Relaxed structures: amorphous SiO2/HfO2 with an oxide layer of 75% Yb and 25% Dy

Each slab has the added oxide between SiO2 below and HfO2 above. Learned potentials melted, quenched and relaxed it. DFT then relaxed only its middle, for up to 12 steps.

A slab (Dy2Hf24O108Si24Yb6), relaxed in r2SCAN:
164
Lattice="10.5 0 0 0 10.5 0 0 0 29" pbc="T T F"
O 3.771 7.743 5.243
O 9.585 5.311 5.347
O 9.933 0.17 5.521
O 9.465 2.635 5.47
O 1.26 6.575 5.52
O 5.697 9.625 5.524
O 1.648 9.165 5.621
O 7.476 1.032 5.884
Si 2.315 7.725 5.939
O 9.752 8.157 5.9
O 6.062 6.858 6.014
Si 5.131 8.196 6.03
Si 10.224 6.617 6.085
Si 9.016 1.282 6.237
O 4.958 1.707 6.22
Si 0.182 9.459 6.237
Si 6.038 0.501 6.347
Si 9.757 3.975 6.275
O 5.662 4.224 6.589
O 0.708 3.971 6.992
Si 4.71 3.021 7.158
O 3.136 3.356 7.186
Si 5.891 5.716 7.188
O 8.655 4.036 7.463
O 2.402 7.455 7.55
O 4.741 8.423 7.601
O 9.818 6.382 7.656
O 0.458 9.829 7.813
O 6.136 0.165 7.906
O 9.345 1.273 7.858
Si 1.774 3.389 8.057
O 4.539 5.926 8.08
O 7.151 5.95 8.177
Si 8.667 5.42 8.297
Si 3.788 7.325 8.356
O 1.317 1.88 8.488
Si 0.189 0.711 8.647
O 5.104 2.772 8.703
O 2.125 4.236 9.398
Si 6.117 9.959 9.454
O 9.025 5.348 9.859
O 3.235 7.587 9.879
O 5.746 8.449 9.894
O 5.029 0.488 10.205
O 0.028 0.557 10.215
Si 5.126 2.126 10.158
O 7.578 10.163 10.24
O 0.66 6.78 10.399
Si 3.072 4.114 10.722
O 3.631 2.533 10.84
O 8.817 7.861 10.774
O 4.39 5.056 10.858
Si 9.632 6.442 10.897
Si 1.898 7.668 10.864
O 6.318 2.629 11.061
O 1.441 9.169 11.189
Si 8.219 9.21 11.411
Yb 5.034 7.181 11.484
Si 0.463 10.409 11.631
O 2.148 4.462 12.007
O 2.624 7.064 12.175
O 9.443 10.042 12.199
O 9.56 5.855 12.361
Yb 5.682 4.058 12.507
O 1.356 0.794 12.63
O 6.564 6.083 12.595
O 7.161 8.902 12.609
O 4.568 9.033 12.604
Yb 3.784 0.731 12.68
Si 2.504 5.671 13.049
O 4.766 2.431 13.415
O 7.685 3.603 13.35
O 4.014 5.571 13.61
Si 5.859 9.192 13.6
Dy 7.841 1.515 13.679
Hf 8.157 5.581 13.762
O 5.901 0.283 13.91
O 1.332 5.898 14.127
O 1.199 3.365 14.373
O 3.098 0.813 14.653
O 8.751 7.239 14.737
O 9.774 1.079 14.872
Hf 1.28 1.542 14.896
O 5.672 8.248 14.904
Si 0.697 4.743 15.105
O 9.58 4.672 15.252
O 6.862 5.214 15.435
Yb 4.906 1.796 15.464
Dy 4.909 5.923 15.606
O 7.761 9.571 15.632
O 7.176 1.975 15.66
O 4.182 3.788 15.835
Si 8.621 8.186 15.972
Yb 7.962 3.731 16.502
O 1.431 4.949 16.522
O 9.94 8.908 16.581
Hf 9.086 0.394 16.663
O 1.626 2.123 16.812
O 4.725 0.093 16.948
Hf 5.994 9.083 16.898
O 4.713 7.485 17.124
Hf 2.873 3.725 17.293
O 7.682 7.628 17.263
O 9.225 2.278 17.608
O 0.355 0.209 17.74
O 7.513 0.141 17.921
O 0.696 7.045 17.858
O 4.03 2.325 18.25
O 4.05 5.103 18.279
O 6.933 3.448 18.437
Hf 0.67 8.876 18.466
O 2.819 8.977 18.806
Hf 4.128 0.231 18.883
Hf 0.704 1.858 18.868
O 1.335 3.774 18.896
O 5.5 9.022 18.945
Hf 4.194 7.289 19.042
Hf 7.714 1.72 19.125
Hf 0.742 5.64 19.145
Hf 7.928 7.486 19.311
O 9.411 8.743 19.372
Yb 5.078 3.657 19.493
O 2.318 0.96 19.677
O 9.286 6.041 19.677
O 6.024 6.433 19.722
O 5.823 1.211 19.763
O 9.521 1.226 19.823
O 2.442 6.368 19.805
O 4.197 2.406 21.347
O 0.691 2.407 21.353
O 7.695 2.408 21.35
O 0.696 7.658 21.363
O 4.198 7.659 21.363
O 7.7 7.661 21.365
O 4.197 5.132 21.547
O 4.196 10.379 21.55
O 0.698 5.132 21.551
O 7.697 5.135 21.552
O 0.696 10.38 21.551
O 7.696 10.38 21.558
Hf 2.446 0.996 21.834
Hf 5.946 0.995 21.835
Hf 9.445 0.998 21.839
Hf 2.448 6.249 21.844
Hf 5.947 6.25 21.843
Hf 9.447 6.25 21.845
Hf 0.696 3.661 22.937
Hf 4.196 3.659 22.932
Hf 7.694 3.659 22.936
Hf 0.696 8.914 22.946
Hf 4.196 8.914 22.947
Hf 7.696 8.912 22.95
O 2.447 2.368 23.303
O 5.945 2.365 23.304
O 9.443 2.367 23.311
O 2.446 7.62 23.317
O 5.948 7.617 23.319
O 9.449 7.62 23.321
O 2.448 4.808 23.365
O 5.944 4.807 23.365
O 9.446 4.808 23.365
O 2.446 10.063 23.368
O 5.943 10.061 23.371
O 9.447 10.063 23.372

A slab (Dy2Hf24O108Si24Yb6), relaxed in r2SCAN:
164
Lattice="10.5 0 0 0 10.5 0 0 0 29" pbc="T T F"
O 0.125 0.099 5.205
O 0.422 7.996 5.263
O 2.744 9.601 5.412
O 8.546 9.056 5.509
O 8.246 1.367 5.63
Si 1.164 9.407 5.671
O 7.656 3.997 5.814
O 8.871 6.288 5.773
Si 9.131 0.048 5.912
Si 9.46 7.758 5.993
O 6.388 6.367 6.349
O 4.395 0.877 6.362
O 4.925 8.612 6.427
Si 7.702 5.45 6.548
Si 7.792 2.586 6.619
Si 3.871 9.848 6.597
O 3.899 6.18 7.07
Si 5.206 7.167 7.11
O 3.931 3.467 7.174
O 6.352 2.299 7.273
O 1.158 9.436 7.283
Si 4.771 2.083 7.405
O 9.299 10.493 7.542
O 9.624 7.905 7.628
O 8.867 2.793 7.831
Si 3.706 4.853 8.005
Si 10.282 9.322 8.089
O 7.91 5.144 8.154
O 3.472 9.816 8.185
O 2.251 5.004 8.704
O 5.641 7.363 8.675
O 4.45 1.598 8.918
Si 8.786 3.986 8.942
O 10.201 4.852 8.996
O 4.94 4.849 9.069
Si 3.962 0.151 9.466
O 10.41 9.309 9.685
Si 5.412 6.219 9.822
Si 1.066 4.933 9.853
O 10.192 1.309 10.239
O 5.019 9.708 10.266
O 8.66 3.418 10.436
O 2.826 0.62 10.513
O 0.948 3.531 10.734
O 6.686 5.821 10.752
O 4.16 6.526 10.825
Si 10.231 10.336 10.909
Si 10.024 2.7 11.037
O 1.149 6.081 11.037
O 8.898 10.159 11.793
Si 5.029 9.694 11.899
O 0.953 10.208 11.945
Si 2.466 0.16 12.037
O 3.355 4.226 12.229
Si 6.713 5.331 12.301
Si 3.845 5.787 12.253
O 5.461 0.65 12.374
O 3.474 9.451 12.414
Yb 4.865 2.591 12.636
O 10.031 2.599 12.614
O 6.763 3.719 12.564
O 5.861 8.496 12.599
Si 1.13 6.519 12.661
O 5.287 5.756 13.012
O 2.775 6.723 13.046
O 2.773 1.41 13.056
O 7.966 6.005 13.069
Yb 1.505 3.228 13.227
O 0.332 7.771 13.175
Si 8.738 10.478 13.378
O 0.756 5.209 13.573
O 7.88 1.289 13.724
O 7.866 9.255 13.984
O 10.104 0.06 14.238
Si 6.374 8.707 14.154
Hf 7.843 3.109 14.399
O 4.907 2.585 14.674
Si 7.811 6.211 14.7
O 6.656 7.328 14.957
O 5.134 9.386 14.974
O 9.615 3.433 15.127
O 7.021 4.858 15.168
Dy 0.105 8.517 15.228
Dy 3.707 0.599 15.302
O 1.796 3.399 15.298
O 2.213 9.496 15.312
O 9.25 6.378 15.384
Yb 3.457 7.796 15.377
Hf 0.432 4.903 15.672
O 3.779 5.811 15.852
Yb 9.554 1.163 16.05
Yb 5.053 4.261 16.028
O 1.396 6.784 16.149
O 7.495 2.339 16.206
O 8.974 9.654 16.377
O 3.846 1.196 17.403
O 0.611 1.313 17.397
O 1.099 4.499 17.571
O 3.715 7.777 17.614
O 3.754 4.278 17.825
O 6.393 4.539 17.794
Hf 2.635 6.043 17.803
Yb 2.233 2.632 17.883
O 8.962 4.497 17.867
O 6.581 7.797 17.871
O 9.122 7.682 17.999
Hf 7.913 9.405 18.028
O 8.6 0.984 18.103
Hf 7.694 2.845 18.174
Hf 7.673 6.161 18.382
O 6.085 10.028 18.759
O 6.07 2.492 19.242
O 1.047 6.344 19.194
Hf 4.951 7.98 19.199
O 0.829 9.702 19.193
Hf 4.697 0.858 19.27
Hf 10.312 0.935 19.293
Hf 5.018 4.372 19.407
Hf 10.373 4.467 19.359
O 0.892 2.699 19.548
Hf 10.435 7.998 19.469
O 3.692 6.136 19.666
O 6.188 6.141 19.711
O 3.619 2.638 19.81
O 8.906 2.817 19.828
O 3.794 9.61 19.84
O 8.859 9.565 19.824
O 8.992 6.072 19.913
O 4.843 0.9 21.451
O 10.095 0.902 21.463
O 4.843 4.407 21.456
O 10.094 4.404 21.464
O 4.842 7.9 21.453
O 10.095 7.899 21.463
O 2.316 0.9 21.649
O 2.313 4.404 21.643
O 2.313 7.898 21.649
O 7.567 0.902 21.653
O 7.568 4.402 21.653
O 7.567 7.902 21.656
Hf 3.432 2.653 21.931
Hf 8.685 2.651 21.944
Hf 3.433 6.152 21.936
Hf 8.685 6.154 21.947
Hf 3.431 9.65 21.933
Hf 8.683 9.652 21.945
Hf 0.85 0.9 23.044
Hf 6.093 0.9 23.038
Hf 0.851 4.401 23.045
Hf 6.097 4.402 23.041
Hf 0.848 7.899 23.047
Hf 6.092 7.901 23.042
O 4.8 2.653 23.405
O 10.055 2.652 23.418
O 4.799 6.16 23.414
O 10.052 6.157 23.424
O 4.8 9.653 23.406
O 10.056 9.653 23.416
O 1.998 2.654 23.46
O 7.241 2.651 23.465
O 1.997 6.147 23.467
O 7.241 6.15 23.469
O 1.998 9.648 23.466
O 7.242 9.652 23.469

A slab (Dy2Hf24O108Si24Yb6), relaxed in r2SCAN:
164
Lattice="10.5 0 0 0 10.5 0 0 0 29" pbc="T T F"
O 7.008 1.477 5.201
O 7.602 4.289 5.234
O 7.91 9.407 5.287
O 3.692 1.853 5.402
O 3.615 4.779 5.502
O 8.846 6.849 5.46
O 2.352 7.379 5.577
O 5.194 10.15 5.605
O 0.074 8.82 5.81
Si 6.789 10.482 5.846
O 2.514 9.981 5.904
Si 7.038 2.917 5.971
Si 9.007 8.393 6.013
Si 7.943 5.652 6.107
Si 3.836 0.393 6.155
Si 3.943 3.288 6.156
Si 2.973 6.073 6.324
Si 1.629 8.667 6.298
O 6.534 6.389 6.419
O 5.534 3.272 6.512
O 8.116 2.613 7.137
O 1.665 5.462 7.076
O 4.109 6.675 7.33
O 2.869 3.189 7.386
O 8.678 5.124 7.471
O 6.96 10.434 7.466
O 8.649 8.45 7.611
O 0.127 3.354 7.689
O 3.984 0.674 7.761
Si 5.672 6.67 7.75
Si 1.584 4.051 7.854
O 1.655 8.47 7.924
Si 9.042 3.619 7.985
O 6.181 8.06 8.446
Si 7.398 9.168 8.387
O 5.913 5.393 8.718
Si 3.914 0.354 9.396
O 1.65 4.453 9.425
Si 2.101 8.369 9.462
O 8.846 3.764 9.582
O 3.312 9.379 9.605
O 2.644 6.885 9.753
O 7.94 9.418 9.857
O 2.965 1.457 10.096
O 8.078 1.434 10.166
Si 5.649 4.88 10.229
O 5.28 0.142 10.299
O 6.296 3.401 10.343
Si 2.546 5.423 10.383
O 4.053 4.827 10.587
O 0.975 8.74 10.568
Si 7.826 2.944 10.651
Si 8.261 0.049 10.964
O 0.699 2.458 11.129
O 6.349 5.851 11.293
Yb 10.309 4.262 11.382
Si 2.123 1.824 11.478
O 9.699 10.316 11.605
O 1.742 5.362 11.758
O 5.745 8.322 11.787
Si 5.645 9.949 11.764
Si 0.628 9.636 11.885
O 8.488 3.371 12.005
O 7.143 10.484 12.119
O 1.731 0.327 12.18
O 2.933 2.718 12.511
Si 5.982 6.885 12.51
O 4.648 10.421 12.92
O 9.692 5.615 13.046
Yb 3.286 4.689 13.274
O 4.685 6.397 13.318
O 0.639 8.871 13.309
O 7.335 6.817 13.45
Si 8.311 5.563 13.906
O 7.509 4.24 14.311
O 2.151 6.106 14.442
Yb 0.372 7.045 14.422
Dy 1.804 0.108 14.621
Si 4.635 10.259 14.573
O 3.514 9.074 14.878
O 3.825 1.107 15.028
O 3.83 4.172 15.19
O 6.06 9.902 15.164
O 8.946 6.027 15.398
O 1.427 2.073 15.524
Yb 3.83 6.987 15.479
O 9.009 1.883 15.767
Hf 7.835 3.461 16.106
O 5.811 6.43 16.093
O 8.598 8.869 16.146
Hf 3.199 2.74 16.241
Yb 7.618 0.267 16.289
O 0.688 10.283 16.388
O 6.397 2.201 16.547
Hf 7.596 7.211 16.499
O 0.721 7.381 16.511
Hf 0.188 1.894 17.159
O 1.621 3.704 17.393
O 9.413 3.601 17.647
O 7.194 4.723 17.568
Hf 10.375 8.936 17.574
O 3.684 0.921 17.672
Yb 0.214 5.503 17.709
O 3.744 6.894 17.664
O 9.322 0.368 17.917
O 4.438 3.701 17.901
O 9.151 7.082 17.919
Hf 5.416 5.687 18.211
O 6.634 0.145 18.262
Hf 5.389 1.794 18.328
O 6.603 7.493 18.258
O 1.283 1.494 18.847
O 1.496 8.975 18.86
O 1.512 5.859 19.237
Hf 2.732 0.269 19.372
Dy 2.694 3.887 19.371
Hf 2.829 7.391 19.386
Hf 8.155 0.521 19.533
Hf 8.109 3.898 19.458
O 6.828 2.332 19.577
Hf 8.025 7.112 19.6
O 6.741 5.48 19.828
O 8.941 9.05 19.847
O 9.335 5.502 19.923
O 4.084 5.68 19.895
O 3.999 1.92 19.964
O 9.27 2.162 20.006
O 3.889 9.093 19.952
O 2.82 0.336 21.602
O 8.069 0.318 21.602
O 2.82 3.829 21.596
O 8.069 3.819 21.596
O 2.819 7.338 21.599
O 8.069 7.322 21.6
O 0.099 0.329 21.798
O 5.349 0.327 21.795
O 0.099 3.826 21.798
O 5.349 3.826 21.792
O 0.097 7.331 21.799
O 5.349 7.33 21.794
Hf 4.234 2.077 22.081
Hf 9.485 2.076 22.083
Hf 4.237 5.578 22.077
Hf 9.487 5.575 22.083
Hf 4.232 9.079 22.084
Hf 9.483 9.078 22.086
Hf 1.569 0.331 23.189
Hf 6.818 0.322 23.186
Hf 1.574 3.829 23.184
Hf 6.822 3.821 23.182
Hf 1.571 7.332 23.186
Hf 6.82 7.322 23.185
O 2.87 5.582 23.55
O 0.424 2.081 23.614
O 2.867 2.084 23.558
O 5.673 2.075 23.609
O 8.114 2.07 23.554
O 0.429 5.581 23.609
O 5.676 5.575 23.606
O 8.119 5.566 23.555
O 0.422 9.083 23.615
O 2.865 9.083 23.559
O 5.672 9.075 23.612
O 8.114 9.067 23.56

A slab (Dy2Hf24O108Si24Yb6), relaxed in r2SCAN:
164
Lattice="10.5 0 0 0 10.5 0 0 0 29" pbc="T T F"
O 0.666 5.363 5.133
O 9.705 2.914 5.215
O 2.442 7.147 5.503
O 10.183 0.298 5.642
O 4.953 0.424 5.574
O 7.594 1.298 5.653
O 0.193 8.203 5.74
O 2.316 9.972 5.74
Si 10.303 4.247 5.949
Si 9.18 1.547 5.992
O 4.221 5.457 5.981
Si 0.956 6.766 5.957
O 5.508 2.968 6.109
O 6.653 5.391 6.247
O 4.506 8.368 6.202
Si 0.749 9.684 6.205
Si 6.073 1.426 6.256
Si 3.874 9.891 6.277
O 9.153 5.271 6.408
Si 3.725 6.947 6.439
Si 5.353 4.503 6.626
O 0.578 3.699 7.27
Si 7.882 5.614 7.252
O 9.308 1.839 7.59
O 0.909 6.389 7.556
O 6.154 0.969 7.822
O 0.769 9.697 7.839
O 3.804 10.355 7.841
O 7.91 7.113 7.903
O 3.369 6.848 8.035
O 5.13 4.514 8.247
Si 10.492 2.656 8.366
O 7.689 4.542 8.473
O 1.204 1.643 8.743
Si 2.011 6.292 8.742
Si 4.909 0.551 8.79
O 4.247 2.025 9.108
Si 0.971 0.097 9.173
O 2.022 4.835 9.442
Si 7.633 7.418 9.514
Si 4.823 3.482 9.564
O 10.227 3.526 9.696
O 6.2 8.127 9.709
O 6.439 3.125 9.851
Si 7.503 4.414 10.043
O 1.681 7.324 9.984
O 2.178 9.976 10.041
O 10.129 0.099 10.06
O 8.675 8.478 10.132
O 5.299 10.467 10.26
O 7.535 6.023 10.404
Si 1.113 3.962 10.504
Si 2.401 8.57 10.807
O 3.98 8.257 10.876
Si 5.419 8.929 10.864
Si 9 9.874 10.948
O 4.448 3.869 11.071
O 1.863 2.752 11.192
O 7.836 0.428 11.275
O 8.138 3.668 11.322
Yb 6.585 2.029 11.706
O 0.583 4.892 11.755
O 1.842 8.528 12.284
O 9.663 9.323 12.333
O 6.037 8.968 12.365
Yb 0.871 6.809 12.779
Yb 9.281 4.194 12.951
Yb 2.369 3.451 13.097
O 9.359 6.24 13.209
O 7.226 2.668 13.593
O 2.579 5.677 13.648
O 0.242 2.813 13.871
Si 6.311 8.571 13.945
Si 9.506 9.318 13.933
O 3.785 2.544 14.193
O 5.862 7.014 14.196
O 7.962 8.707 14.206
O 9.856 0.285 14.518
O 10.46 8.111 14.537
O 8.061 4.751 14.827
Hf 4.096 6.199 14.792
O 5.488 9.488 14.986
Si 10.186 1.799 15.052
Si 7.511 3.225 15.07
Hf 8.899 6.563 15.17
O 8.803 2.434 15.644
O 3.36 7.719 15.77
O 0.078 5.77 15.88
O 3.983 4.826 16.134
Dy 4.088 2.344 16.239
O 6.375 3.271 16.185
O 0.651 1.93 16.327
Yb 1.274 7.53 16.428
O 2.949 0.324 16.56
O 8.34 7.672 16.697
Hf 4.368 9.481 16.675
O 0.086 9.142 16.933
O 5.427 0.652 17.32
Dy 0.39 4.08 17.438
Yb 1.069 0.24 17.708
O 2.495 3.284 17.786
O 8.746 4.779 17.819
O 8.993 0.344 17.858
O 1.898 5.965 17.918
Hf 6.814 4.034 18.111
O 5.633 5.769 18.076
Hf 3.711 5.04 18.198
O 2.283 8.732 18.225
Hf 9.009 8.83 18.153
O 5.199 8.68 18.297
O 5.036 3.097 18.395
O 10.342 7.356 18.903
O 7.447 2.362 19.042
O 0.478 2.047 19.122
Hf 5.692 1.194 19.152
O 7.707 7.551 19.301
Hf 8.985 5.905 19.468
Hf 5.721 7.275 19.456
Hf 1.842 7.388 19.5
Hf 9.055 1.175 19.577
Hf 2.42 2.481 19.638
O 3.727 6.71 19.62
O 3.69 0.965 19.712
O 10.412 10.02 19.822
O 0.137 4.819 19.852
O 7.208 4.964 19.924
O 7.216 10.443 19.882
O 3.411 4.211 19.979
O 1.912 3.215 21.476
O 5.415 3.212 21.471
O 8.913 3.216 21.471
O 1.92 8.465 21.458
O 5.415 8.463 21.469
O 8.914 8.466 21.462
O 1.918 0.495 21.655
O 5.419 0.491 21.668
O 8.916 0.493 21.662
O 1.92 5.74 21.66
O 5.417 5.74 21.661
O 8.918 5.743 21.659
Hf 0.167 9.88 21.941
Hf 3.667 9.877 21.947
Hf 0.166 4.628 21.956
Hf 3.668 4.624 21.955
Hf 7.167 4.626 21.95
Hf 7.168 9.878 21.952
Hf 1.92 7.217 23.044
Hf 8.918 7.216 23.047
Hf 1.916 1.96 23.056
Hf 5.418 1.963 23.057
Hf 8.917 1.964 23.055
Hf 5.419 7.211 23.052
O 0.161 3.26 23.433
O 3.667 3.256 23.431
O 7.165 3.257 23.426
O 0.169 8.511 23.412
O 3.662 8.509 23.422
O 7.171 8.506 23.424
O 0.169 0.816 23.472
O 3.663 0.814 23.475
O 7.17 0.815 23.483
O 0.169 6.071 23.474
O 3.67 6.066 23.476
O 7.168 6.064 23.475

A slab (Dy2Hf24O108Si24Yb6), relaxed in r2SCAN:
164
Lattice="10.5 0 0 0 10.5 0 0 0 29" pbc="T T F"
O 9.567 7.525 5.045
O 6.724 8.22 5.024
O 1.742 6.793 5.501
O 4.538 7.1 5.545
Si 8.147 7.855 5.813
Si 0.199 6.823 6.024
Si 5.357 8.448 5.962
O 7.968 3.675 6.194
O 10.166 5.298 6.273
Si 3.17 6.574 6.273
O 4.016 9.436 6.304
O 6.979 1.038 6.486
O 5.403 3.307 6.474
O 3.407 5.007 6.525
O 8.493 9.266 6.595
O 7.877 6.436 6.658
Si 6.842 2.643 6.822
Si 8.683 5.002 6.879
O 6.141 8.973 7.319
Si 7.304 10.127 7.307
Si 4.506 4.257 7.441
O 0.11 7.643 7.425
O 3.148 7.397 7.678
Si 3.329 9.028 7.753
O 1.824 9.548 8.002
O 6.963 2.756 8.432
O 5.345 5.358 8.354
O 3.683 3.305 8.452
O 8.854 4.557 8.453
Si 0.592 8.653 8.589
O 7.638 0.006 8.833
O 9.391 1.949 9.079
O 4.172 9.455 9.069
O 10.077 9.801 9.073
Si 8.353 3.212 9.194
Si 9.037 0.404 9.506
Si 5.177 5.734 9.929
O 1.06 7.851 9.866
Si 3.16 3.534 9.954
O 5.244 7.324 10.04
O 1.576 3.74 10.234
O 3.846 4.954 10.437
Si 4.804 8.825 10.429
O 3.608 2.147 10.742
O 8.198 3.539 10.796
O 6.322 5.187 10.905
O 5.98 9.85 10.863
O 8.609 0.341 11.099
Si 7.681 4.874 11.667
Si 1.164 4.094 11.81
O 8.628 6.16 11.771
O 3.852 8.568 11.764
Si 7.274 10.037 11.813
Dy 1.42 7.647 11.911
O 1.171 5.62 12.18
Si 3.108 1.956 12.271
O 10.426 3.221 12.277
O 7.65 8.561 12.286
O 1.871 0.909 12.564
O 2.535 3.496 12.598
Yb 8.822 2.061 12.775
Si 8.723 7.447 12.846
O 7.059 0.67 12.94
O 10.148 8.144 12.902
O 7.464 4.181 13.135
O 4.183 1.811 13.413
Si 4.019 8.466 13.473
O 2.434 8.328 13.826
O 10.078 0.858 14.04
Si 1.167 1.098 14.041
O 4.724 7.094 14.049
O 4.809 9.712 14.043
O 8.22 6.918 14.273
Yb 5.803 0.918 14.613
Yb 3.467 3.629 14.681
Si 7.113 3.795 14.733
O 1.555 2.491 14.792
O 8.07 2.468 14.805
O 5.609 3.22 14.934
O 1.902 0.26 15.305
Dy 1.337 8.423 15.775
O 7.388 4.926 15.866
O 3.659 5.238 16.036
Hf 4.867 6.907 16.036
O 7.101 0.15 16.154
Yb 9.086 1.084 16.248
Hf 8.395 6.747 16.221
O 10.297 6.992 16.193
Si 1.907 1.551 16.455
O 6.639 7.845 16.484
O 10.245 9.739 16.522
O 3.123 2.652 16.62
O 3.634 8.281 16.596
O 0.505 2.136 17.08
O 2.2 0.486 17.801
O 8.535 2.746 17.817
Hf 6.829 9.596 17.849
O 8.766 5.486 17.948
O 5.174 5.715 17.903
O 5.047 0.249 17.969
Hf 3.591 4.234 17.975
O 5.217 3.046 18.08
Yb 10.373 3.997 18.143
O 1.71 5.187 18.099
O 1.557 8.357 18.106
O 8.634 0.17 18.222
Yb 6.954 4.181 18.187
O 8.393 8.125 18.33
Hf 10.172 9.236 18.443
Hf 3.515 9.33 18.417
O 5.44 8.412 18.791
O 3.146 2.688 19.425
Hf 5.132 1.595 19.503
Hf 1.63 6.672 19.505
Hf 1.63 1.432 19.608
Hf 8.529 1.626 19.611
Hf 8.804 6.577 19.626
O 10.442 2.566 19.713
Hf 5.031 6.692 19.657
O 3.29 7.811 19.781
O 6.833 0.152 19.944
O 6.917 2.722 19.874
O 10.419 7.756 19.858
O 0.052 0.005 19.992
O 3.5 5.319 19.954
O 10.369 5.287 20.027
O 6.911 5.677 19.979
O 3.386 0.125 20.069
O 1.652 1.257 21.684
O 5.164 1.258 21.681
O 8.657 1.264 21.681
O 1.661 6.506 21.676
O 5.156 6.509 21.678
O 8.656 6.511 21.676
O 1.658 3.977 21.872
O 5.157 3.979 21.869
O 8.657 3.984 21.876
O 1.655 9.229 21.873
O 5.156 9.231 21.878
O 8.656 9.234 21.872
Hf 3.407 5.095 22.159
Hf 6.906 5.098 22.159
Hf 10.408 5.096 22.159
Hf 3.406 10.343 22.164
Hf 6.906 10.349 22.166
Hf 10.406 10.349 22.165
Hf 1.656 2.51 23.267
Hf 5.158 2.512 23.263
Hf 8.657 2.511 23.267
Hf 1.655 7.757 23.262
Hf 5.155 7.758 23.265
Hf 8.655 7.761 23.261
O 3.409 1.214 23.633
O 6.911 1.217 23.641
O 10.404 1.216 23.642
O 3.407 6.462 23.634
O 6.905 6.466 23.633
O 10.409 6.465 23.63
O 3.407 3.656 23.689
O 6.904 3.66 23.688
O 10.408 3.659 23.69
O 3.403 8.905 23.692
O 6.907 8.907 23.691
O 10.404 8.906 23.689

A slab (Dy2Hf24O108Si24Yb6), relaxed in r2SCAN:
164
Lattice="10.5 0 0 0 10.5 0 0 0 29" pbc="T T F"
O 8.241 4.316 5.209
O 5.349 4.508 5.341
O 0.232 5.026 5.328
O 10.277 2.437 5.73
O 2.716 5.594 5.742
O 0.695 7.567 5.798
Si 9.689 3.949 5.914
Si 6.854 4.629 6.023
O 0.072 10.287 5.977
Si 1.188 6.043 6.146
O 8.18 1.117 6.17
O 2.595 9.152 6.157
Si 3.985 4.705 6.267
O 5.634 1.477 6.39
Si 9.772 1.103 6.529
O 3.477 3.138 6.505
O 6.851 6.189 6.533
Si 0.996 9.025 6.465
O 5.046 8.304 6.97
Si 7.044 1.832 7.085
Si 4.295 1.884 7.202
O 6.988 3.467 7.175
Si 3.743 9.258 7.306
O 3.729 0.395 7.52
O 9.613 4.097 7.541
O 4.532 5.652 7.517
Si 5.669 6.847 7.473
O 0.929 5.877 7.756
O 0.747 9.041 8.076
O 9.845 1.242 8.18
O 7.288 1.22 8.581
O 4.702 2.615 8.587
Si 10.188 5.199 8.58
O 3.22 8.6 8.7
O 8.946 6.193 8.864
O 6.398 7.083 8.898
Si 1.722 8.839 9.349
Si 8.721 1.125 9.38
Si 7.722 6.707 9.772
O 0.104 4.477 9.976
Si 4.568 2.721 10.143
O 0.872 7.702 10.132
O 9.061 2.366 10.348
O 8.703 10.266 10.257
O 3.41 3.74 10.621
O 1.957 9.92 10.57
O 4.344 1.217 10.69
O 5.986 3.25 10.69
O 7.366 5.473 10.811
O 8.338 7.747 10.864
O 2.606 6.204 11.01
Si 10.184 3.296 11.071
O 1.008 2.408 11.458
Si 1.346 7.046 11.517
Si 8.334 9.297 11.537
Si 6.272 4.52 11.615
Si 3.396 4.977 11.692
O 4.956 5.421 11.824
O 6.892 9.427 12.184
Si 2.205 9.741 12.171
Si 4.386 1.012 12.282
O 9.624 3.89 12.434
O 0.186 6.436 12.414
Yb 8.671 5.747 12.642
O 1.88 8.213 12.609
O 3.79 9.994 12.582
O 9.475 9.429 12.7
Si 1.664 1.982 12.873
O 3.293 2.039 12.905
O 1.339 0.336 13.031
O 5.768 1.238 13.002
O 6.999 4.134 12.97
O 2.695 4.728 13.087
Yb 6.092 9.769 14.069
O 1.235 2.758 14.181
O 7.457 6.606 14.183
O 8.53 1.508 14.399
Yb 6.542 2.607 14.501
Dy 0.769 6.833 14.555
Hf 9.624 10.25 14.582
O 9.551 5.423 14.834
Yb 2.861 4.196 15.081
O 7.922 9.464 15.147
Dy 9.871 3.074 15.228
O 2.668 6.397 15.336
O 4.963 3.909 15.391
Si 8.032 5.763 15.415
O 5.551 0.876 15.541
O 0.142 8.583 15.566
O 5.599 8.345 15.67
O 7.484 4.274 15.813
O 0.117 0.938 15.937
O 1.061 4.219 16.326
Yb 3.793 7.691 16.502
O 7.897 6.609 16.804
Hf 7.23 8.527 16.776
Hf 5.719 4.228 17.238
Hf 5.212 0.957 17.449
O 3.832 9.837 17.376
O 6.658 2.458 17.557
O 4.127 2.845 17.577
O 9.426 2.783 17.62
O 4.597 6.001 17.563
O 9.108 9.741 17.696
Hf 0.015 0.939 17.919
O 10.098 6.116 17.942
Yb 0.233 8.189 17.87
O 6.487 10.008 17.86
Hf 0.382 4.265 18.168
O 2.344 7.61 18.221
O 1.35 2.329 18.572
O 1.229 9.994 18.626
O 7.151 4.678 18.782
O 7.295 7.931 18.874
O 2.053 4.75 19.126
Hf 7.986 2.773 19.191
Hf 8.434 6.285 19.156
Hf 3.088 9.57 19.172
Hf 3.117 2.881 19.286
Hf 3.488 6.185 19.266
Hf 7.911 9.941 19.378
O 3.968 0.953 19.54
O 9.432 1.006 19.669
O 6.919 1.141 19.704
O 4.462 4.424 19.759
O 9.51 4.374 19.769
O 4.289 8.007 19.785
O 9.679 7.952 19.77
O 3.12 2.736 21.367
O 8.37 2.729 21.367
O 3.119 6.231 21.366
O 8.368 6.233 21.366
O 3.118 9.729 21.365
O 8.368 9.732 21.368
O 0.399 2.73 21.563
O 5.648 2.731 21.565
O 0.397 6.226 21.564
O 5.648 6.232 21.562
O 0.395 9.729 21.563
O 5.649 9.731 21.564
Hf 4.536 0.98 21.848
Hf 9.784 0.981 21.849
Hf 4.534 4.481 21.85
Hf 9.784 4.478 21.85
Hf 4.534 7.982 21.849
Hf 9.783 7.978 21.849
Hf 1.872 2.73 22.953
Hf 7.121 2.73 22.954
Hf 1.871 6.228 22.953
Hf 7.12 6.231 22.952
Hf 1.87 9.728 22.95
Hf 7.122 9.73 22.954
O 3.168 0.982 23.318
O 8.419 0.983 23.325
O 3.168 4.483 23.325
O 8.415 4.481 23.322
O 3.169 7.98 23.324
O 8.419 7.981 23.325
O 0.727 0.98 23.376
O 5.976 0.98 23.378
O 0.725 4.478 23.38
O 5.974 4.482 23.377
O 0.727 7.978 23.373
O 5.977 7.983 23.376
